Relaxed point defects in LaAsOS2 (P21/c)

Each is one defect in a periodic cell, named by the atoms that it adds and removes. Nearby atoms may have rearranged, and its site needn't be the most stable one. Unless it was free, the lattice is the bulk crystal's, which may come from another functional.

As in place of one O atom (As17La16O15S32, charge +2, atomic moments summing to 0.6 μB), loosely relaxed in r2SCAN+rVV10:
80
Lattice="0 11.5189 0 0.2381 5.7595 -11.3434 -13.3565 0 0.1462" pbc="T T T"
O 0.025 7.2 -11.334
O -12.938 12.964 -11.178
O -13.088 10.097 -10.842
S -4.836 8.948 -10.38
S -4.884 14.61 -10.401
La -1.652 8.234 -10.082
S -2.523 5.485 -9.956
S -2.423 11.414 -9.955
As -8.295 8.434 -9.899
As -8.205 14.328 -9.947
La -0.945 14.358 -9.942
As -4.748 5.3 -9.819
As -4.641 11.19 -9.835
La -11.286 11.97 -9.828
La -11.984 5.835 -9.733
S -10.503 8.731 -9.698
S -10.398 14.696 -9.687
S -8.084 12.08 -9.384
S -8.146 6.214 -9.346
As -13.106 10.037 -9.035
O 0.043 7.182 -8.483
O -13.146 4.311 -8.336
O -13.067 12.97 -8.341
S -5.033 5.2 -7.538
S -4.941 11.051 -7.549
S -2.513 8.617 -7.158
La -1.111 5.715 -7.076
La -1.17 11.634 -7.074
S -2.474 14.403 -7.131
As -8.384 6.081 -7.042
As -4.72 8.822 -6.969
As -8.34 11.885 -7.041
S -10.584 5.747 -6.857
S -10.527 11.521 -6.905
La -11.924 14.415 -6.855
As -4.69 14.529 -6.935
La -11.834 8.48 -6.827
S -8.286 8.323 -6.556
S -8.258 14.108 -6.503
O -13.19 10.079 -5.739
O 0.076 12.96 -5.652
O -13.212 7.178 -5.498
O -13.212 4.317 -5.447
S -4.946 9.009 -4.672
S -4.908 3.246 -4.644
La -1.154 8.631 -4.328
S -2.542 11.498 -4.339
As -8.463 2.686 -4.176
La -1.168 2.896 -4.235
S -2.511 5.751 -4.239
As -8.428 8.465 -4.241
As -4.714 5.486 -4.139
As -4.752 11.234 -4.148
La -12.007 11.541 -4.109
S -10.668 2.873 -3.981
La -12.003 5.752 -4.006
S -10.642 8.653 -4.044
S -8.177 6.236 -3.72
S -8.229 11.964 -3.685
O 0.041 1.434 -2.814
O 0.038 7.211 -2.811
O -13.275 10.073 -2.771
O -13.273 4.314 -2.511
S -5.035 5.332 -1.837
S -4.955 11.059 -1.84
S -2.661 2.859 -1.543
S -2.571 8.579 -1.465
La -1.263 11.445 -1.508
As -4.876 3.094 -1.367
La -1.174 5.801 -1.372
As -8.417 6.11 -1.419
As -4.782 8.806 -1.363
As -8.514 11.817 -1.382
S -10.617 5.749 -1.275
La -12.031 8.694 -1.282
La -12.108 2.812 -1.161
S -10.725 11.574 -1.225
S -8.315 2.522 -0.858
S -8.378 8.36 -0.926
O -13.339 10.095 0.121

As in place of one O atom (As17La16O15S32, charge +4, atomic moments summing to 0.6 μB), loosely relaxed in r2SCAN+rVV10:
80
Lattice="0 11.5189 0 0.2381 5.7595 -11.3434 -13.3565 0 0.1462" pbc="T T T"
O -0.115 7.173 -11.336
O -12.999 12.888 -11.18
O -13.113 9.896 -10.627
S -4.942 9.014 -10.473
S -4.865 14.632 -10.39
La -1.947 8.281 -10.302
S -2.395 11.371 -9.96
La -0.97 14.362 -9.951
S -2.499 5.523 -9.936
As -8.26 8.453 -9.88
As -8.245 14.272 -9.927
As -4.743 5.309 -9.807
La -11.982 5.84 -9.822
As -4.623 11.234 -9.825
La -11.42 11.883 -9.764
S -10.465 14.617 -9.706
S -10.48 8.708 -9.647
S -8.099 6.23 -9.351
S -8.141 12.033 -9.368
As -13.128 9.583 -8.879
O 0.182 7.838 -8.675
O -13.065 12.881 -8.363
O -13.154 4.44 -8.341
S -5.024 5.212 -7.536
S -4.927 11.053 -7.549
S -2.472 8.618 -7.254
As -8.373 6.053 -7.063
S -2.433 14.433 -7.149
La -1.088 5.752 -7.028
As -4.686 8.827 -6.987
La -1.142 11.617 -7.042
As -8.322 11.88 -7.03
As -4.667 14.541 -6.965
S -10.592 5.768 -6.916
S -10.53 11.539 -6.866
La -11.915 14.434 -6.849
La -11.479 8.581 -6.586
S -8.229 8.292 -6.491
S -8.259 14.096 -6.498
O -13.099 10.081 -5.71
O 0.095 12.982 -5.664
O -13.103 7.199 -5.577
O -13.216 4.347 -5.464
S -4.889 3.267 -4.68
S -4.86 8.987 -4.688
La -1.106 8.644 -4.373
S -2.529 11.509 -4.366
La -1.182 2.901 -4.259
S -2.504 5.779 -4.302
As -8.46 2.668 -4.166
As -4.723 5.513 -4.217
As -8.311 8.384 -4.159
As -4.741 11.222 -4.165
La -11.981 11.575 -4.065
S -10.672 2.893 -3.979
La -11.976 5.74 -3.987
S -10.526 8.683 -3.887
S -8.231 6.147 -3.685
S -8.271 11.946 -3.654
O 0.014 1.437 -2.812
O 0.036 7.198 -2.842
O -13.262 10.061 -2.768
O 0.054 4.312 -2.635
S -5.015 5.421 -1.9
S -4.916 11.079 -1.849
S -2.777 2.858 -1.673
As -5.003 3.185 -1.47
S -2.574 8.572 -1.472
La -1.305 11.404 -1.541
La -1.241 5.823 -1.436
As -8.447 6.043 -1.369
As -4.791 8.826 -1.359
As -8.528 11.825 -1.351
La -12.042 8.663 -1.265
La -12.154 2.785 -1.159
S -10.666 5.737 -1.208
S -10.75 11.558 -1.188
S -8.358 8.294 -0.888
S -8.388 2.537 -0.842
O -13.345 10.073 0.138

As in place of one S atom (As17La16O16S31, charge -1), loosely relaxed in r2SCAN+rVV10:
80
Lattice="0 11.5189 0 0.2381 5.7595 -11.3434 -13.3565 0 0.1462" pbc="T T T"
S -4.818 9.031 -10.342
S -4.863 14.83 -10.316
S -2.398 5.75 -9.99
La -1.021 8.636 -9.956
S -2.423 11.509 -9.978
La -1.028 14.413 -9.956
As -8.302 8.36 -9.948
As -8.372 14.255 -9.874
As -4.637 5.553 -9.798
As -4.621 11.265 -9.828
La -11.863 5.77 -9.732
S -10.53 8.621 -9.705
La -11.877 11.515 -9.74
S -10.572 14.394 -9.709
As -7.936 5.974 -9.468
S -8.14 11.951 -9.362
O 0.156 7.198 -8.501
O 0.161 12.955 -8.507
O -13.15 10.066 -8.357
O -13.16 15.825 -8.357
S -4.771 5.387 -7.475
S -4.892 11.109 -7.526
La -1.104 5.738 -7.133
S -2.48 8.645 -7.143
La -1.083 11.497 -7.122
As -8.381 11.767 -7.088
S -2.468 14.365 -7.138
As -8.37 5.924 -7.049
As -4.676 8.88 -6.975
As -4.653 14.668 -6.978
S -10.609 5.742 -6.886
La -11.93 8.606 -6.916
S -10.584 11.508 -6.891
La -11.947 14.391 -6.906
S -8.218 14.009 -6.573
S -8.171 8.169 -6.528
O 0.09 7.19 -5.672
O 0.102 12.947 -5.666
O -13.229 4.319 -5.52
O -13.207 10.075 -5.524
S -4.918 3.269 -4.668
S -4.927 9.038 -4.666
As -8.442 2.649 -4.256
La -1.146 2.888 -4.278
S -2.54 5.754 -4.297
As -8.431 8.396 -4.251
La -1.149 8.648 -4.286
S -2.539 11.512 -4.298
S -10.641 2.894 -4.062
As -4.736 5.501 -4.148
La -12.007 5.771 -4.086
S -10.638 8.633 -4.059
As -4.737 11.269 -4.148
La -12.001 11.527 -4.075
S -8.27 11.934 -3.718
S -8.212 6.192 -3.614
O 0.049 1.445 -2.833
O 0.039 7.202 -2.835
O -13.257 4.312 -2.683
O -13.271 10.07 -2.69
S -5.01 5.334 -1.845
S -5.023 11.11 -1.848
S -2.593 2.878 -1.47
S -2.617 8.639 -1.457
La -1.201 5.742 -1.447
La -1.2 11.505 -1.439
As -8.54 11.823 -1.389
As -4.789 3.109 -1.298
As -8.494 6.104 -1.316
As -4.811 8.888 -1.268
La -12.043 2.861 -1.223
S -10.69 5.775 -1.209
La -12.062 8.625 -1.237
S -10.732 11.508 -1.242
S -8.403 2.532 -0.926
S -8.398 8.361 -0.848
O -0.005 1.434 -0.002
O -0.015 7.189 0.001
O -13.328 4.321 0.146
O -13.325 10.077 0.146

As in place of one La atom (As17La15O16S32, charge +2), loosely relaxed in r2SCAN+rVV10:
80
Lattice="0 11.5189 0 0.2381 5.7595 -11.3434 -13.3565 0 0.1462" pbc="T T T"
O 0.139 7.018 -11.185
O 0.155 16.019 -11.183
S -4.73 8.975 -10.318
S -4.793 14.784 -10.28
S -2.377 5.9 -10.073
La -1.167 8.824 -9.967
S -2.461 11.536 -9.968
La -1.168 14.245 -9.963
As 0.022 5.76 -9.929
As -8.328 8.454 -9.929
As -8.4 14.171 -9.898
As -4.678 11.205 -9.805
La -11.835 11.527 -9.752
As -4.728 5.421 -9.697
S -10.513 8.642 -9.728
S -10.578 14.375 -9.744
S -8.131 11.929 -9.357
S -7.939 6.24 -9.344
O 0.087 4.494 -8.676
O 0.094 7.025 -8.676
O 0.154 13.019 -8.514
O -13.152 10.024 -8.368
S -4.826 5.305 -7.453
S -4.94 11.07 -7.513
As -8.394 6.02 -7.067
S -2.473 8.654 -7.129
La -1.018 11.504 -7.077
As -8.392 11.779 -7.067
S -2.454 14.376 -7.127
S -10.577 5.77 -6.956
La -1.238 5.758 -6.962
La -11.859 8.596 -6.946
As -4.691 8.861 -6.935
S -10.607 11.527 -6.9
La -11.873 14.418 -6.938
As -4.659 14.567 -6.91
S -8.246 14.018 -6.564
S -8.233 8.265 -6.514
O 0.102 7.188 -5.754
O -13.21 4.341 -5.606
O -13.142 10.068 -5.512
O -13.18 12.972 -5.513
S -4.912 3.232 -4.626
S -4.919 9.035 -4.629
S -2.544 11.526 -4.386
La -1.089 2.894 -4.283
S -2.556 5.757 -4.254
La -1.101 8.655 -4.299
As -8.433 2.628 -4.247
As -8.449 8.395 -4.215
As -4.753 11.272 -4.158
S -10.646 2.889 -4.054
As -4.771 5.472 -4.11
La -11.928 5.774 -4.102
S -10.661 8.644 -4.054
La -11.935 11.535 -4.047
S -8.284 6.156 -3.68
S -8.255 11.922 -3.722
O 0.035 1.441 -2.765
O 0.059 10.085 -2.768
O -13.194 4.305 -2.707
O -13.258 7.218 -2.713
S -5.039 5.318 -1.822
S -4.902 11.163 -1.823
La -1.372 11.517 -1.629
S -2.57 2.903 -1.498
La -1.145 5.741 -1.502
S -2.597 8.622 -1.467
As -8.513 6.021 -1.369
As -8.55 11.78 -1.386
As -4.785 3.093 -1.294
As -4.786 8.93 -1.3
La -11.986 2.835 -1.204
S -10.727 5.774 -1.219
La -12.017 8.661 -1.219
S -10.72 11.524 -1.199
S -8.354 2.504 -0.901
S -8.349 8.253 -0.869
O -0.038 7.243 -0.002
O -13.333 4.278 0.146

As in place of one La atom (As17La15O16S32, charge +3, atomic moments summing to 0.7 μB), loosely relaxed in r2SCAN+rVV10:
80
Lattice="0 11.5189 0 0.2381 5.7595 -11.3434 -13.3565 0 0.1462" pbc="T T T"
O 0.198 13.007 -11.341
O 0.161 7.028 -11.18
O -13.089 10.043 -11.196
O 0.164 16.025 -11.18
S -4.759 8.997 -10.314
S -4.716 14.754 -10.292
S -2.38 5.935 -10.081
As -8.354 8.317 -10.036
La -1.169 8.831 -9.963
S -2.465 11.532 -9.965
La -1.186 14.252 -9.965
As 0.055 5.764 -9.924
As -8.393 14.129 -9.892
As -4.687 11.225 -9.791
As -4.657 5.392 -9.71
S -10.473 8.64 -9.715
La -11.863 11.555 -9.749
S -10.56 14.387 -9.741
S -8.194 11.878 -9.351
S -7.832 6.262 -9.281
O 0.094 4.499 -8.671
O 0.117 7.032 -8.672
O 0.148 13.025 -8.516
O -13.145 10.029 -8.367
S -4.806 5.298 -7.459
S -4.944 11.067 -7.501
S -2.466 8.662 -7.133
La -1.036 11.512 -7.078
S -2.449 14.377 -7.129
S -10.581 5.789 -6.975
La -1.248 5.764 -6.957
As -8.42 6.032 -6.994
As -8.413 11.785 -7.047
La -11.893 8.619 -6.906
As -4.688 8.852 -6.937
S -10.618 11.515 -6.891
La -11.888 14.415 -6.929
As -4.657 14.56 -6.918
S -8.283 14.034 -6.589
S -8.198 8.267 -6.487
O 0.094 7.198 -5.743
O -13.213 4.348 -5.605
O -13.157 10.079 -5.506
O -13.189 12.977 -5.514
S -4.905 3.237 -4.632
S -4.899 9.027 -4.632
S -2.541 11.536 -4.381
As -8.448 2.627 -4.279
La -1.111 2.901 -4.294
S -2.555 5.755 -4.255
La -1.124 8.663 -4.291
As -8.45 8.409 -4.193
S -10.648 2.905 -4.054
As -4.772 5.478 -4.116
La -11.948 5.784 -4.097
As -4.745 11.257 -4.142
La -11.952 11.544 -4.05
S -10.662 8.655 -4.046
S -8.279 6.166 -3.688
S -8.277 11.918 -3.742
O 0.029 1.454 -2.769
O -13.211 4.314 -2.711
O -13.268 7.221 -2.708
O -13.295 10.095 -2.618
S -5.029 5.327 -1.825
S -4.9 11.142 -1.811
La -1.377 11.524 -1.629
S -2.568 2.91 -1.489
La -1.166 5.749 -1.499
S -2.575 8.628 -1.475
As -8.518 6.017 -1.383
As -8.54 11.698 -1.423
As -4.78 3.108 -1.289
As -4.773 8.899 -1.318
La -12.02 2.86 -1.241
S -10.729 5.773 -1.217
La -12.03 8.659 -1.225
S -10.705 11.531 -1.195
S -8.351 2.468 -0.945
S -8.332 8.236 -0.856

As in place of one La atom (As17La15O16S32, charge +1, atomic moments summing to 0.7 μB), relaxed in r2SCAN+rVV10:
80
Lattice="0 11.5189 0 0.2381 5.7595 -11.3434 -13.3565 0 0.1462" pbc="T T T"
O 0.237 10.032 -11.342
O 0.169 7.023 -11.183
O 0.217 16.015 -11.182
S -4.756 9.007 -10.323
S -4.784 14.739 -10.335
S -2.505 5.775 -9.991
La -1.15 8.722 -9.962
S -2.428 11.524 -9.971
La -1.147 14.346 -9.962
As -8.361 8.456 -9.904
As -8.382 14.18 -9.902
As -4.692 5.46 -9.808
As -12.645 5.772 -9.763
As -4.638 11.24 -9.802
S -10.55 8.661 -9.721
La -11.893 11.53 -9.748
S -10.563 14.37 -9.733
S -8.014 6.255 -9.324
S -8.101 11.942 -9.349
O 0.161 4.492 -8.671
O 0.113 7.033 -8.674
O 0.174 10.023 -8.51
O 0.138 13.022 -8.509
S -4.877 5.322 -7.49
S -4.901 11.085 -7.505
La -1.221 5.75 -7.064
As -8.421 6.04 -7.062
S -2.47 8.648 -7.135
La -1.059 11.509 -7.091
As -8.404 11.786 -7.064
S -2.458 14.383 -7.139
As -4.688 8.86 -6.963
As -4.671 14.618 -6.958
S -10.608 5.777 -6.937
La -11.906 8.6 -6.938
S -10.615 11.528 -6.903
La -11.907 14.418 -6.934
S -8.239 8.277 -6.507
S -8.249 14.021 -6.55
O 0.077 7.193 -5.752
O -13.233 4.333 -5.602
O -13.175 10.076 -5.511
O -13.212 12.967 -5.511
S -4.907 3.251 -4.656
S -4.915 9.02 -4.66
La -1.124 2.893 -4.285
S -2.543 5.754 -4.28
La -1.127 8.653 -4.292
S -2.533 11.516 -4.335
As -8.452 2.642 -4.235
As -8.467 8.408 -4.215
S -10.663 2.888 -4.052
As -4.751 5.478 -4.124
La -11.982 5.774 -4.109
S -10.678 8.646 -4.052
As -4.739 11.249 -4.147
La -11.983 11.536 -4.044
S -8.281 6.172 -3.678
S -8.254 11.935 -3.712
O 0.017 1.442 -2.76
O 0.058 10.08 -2.762
O -13.228 4.304 -2.703
O -13.28 7.212 -2.708
S -5.016 5.321 -1.827
S -4.956 11.101 -1.837
S -2.576 2.882 -1.484
La -1.176 5.743 -1.483
S -2.571 8.623 -1.471
La -1.334 11.505 -1.52
As -8.526 6.025 -1.371
As -8.551 11.784 -1.38
As -4.789 3.095 -1.289
As -4.779 8.864 -1.3
La -12.021 2.839 -1.206
S -10.737 5.767 -1.223
La -12.034 8.654 -1.215
S -10.724 11.524 -1.204
S -8.362 2.506 -0.877
S -8.355 8.257 -0.876
O -0.042 7.243 -0.001
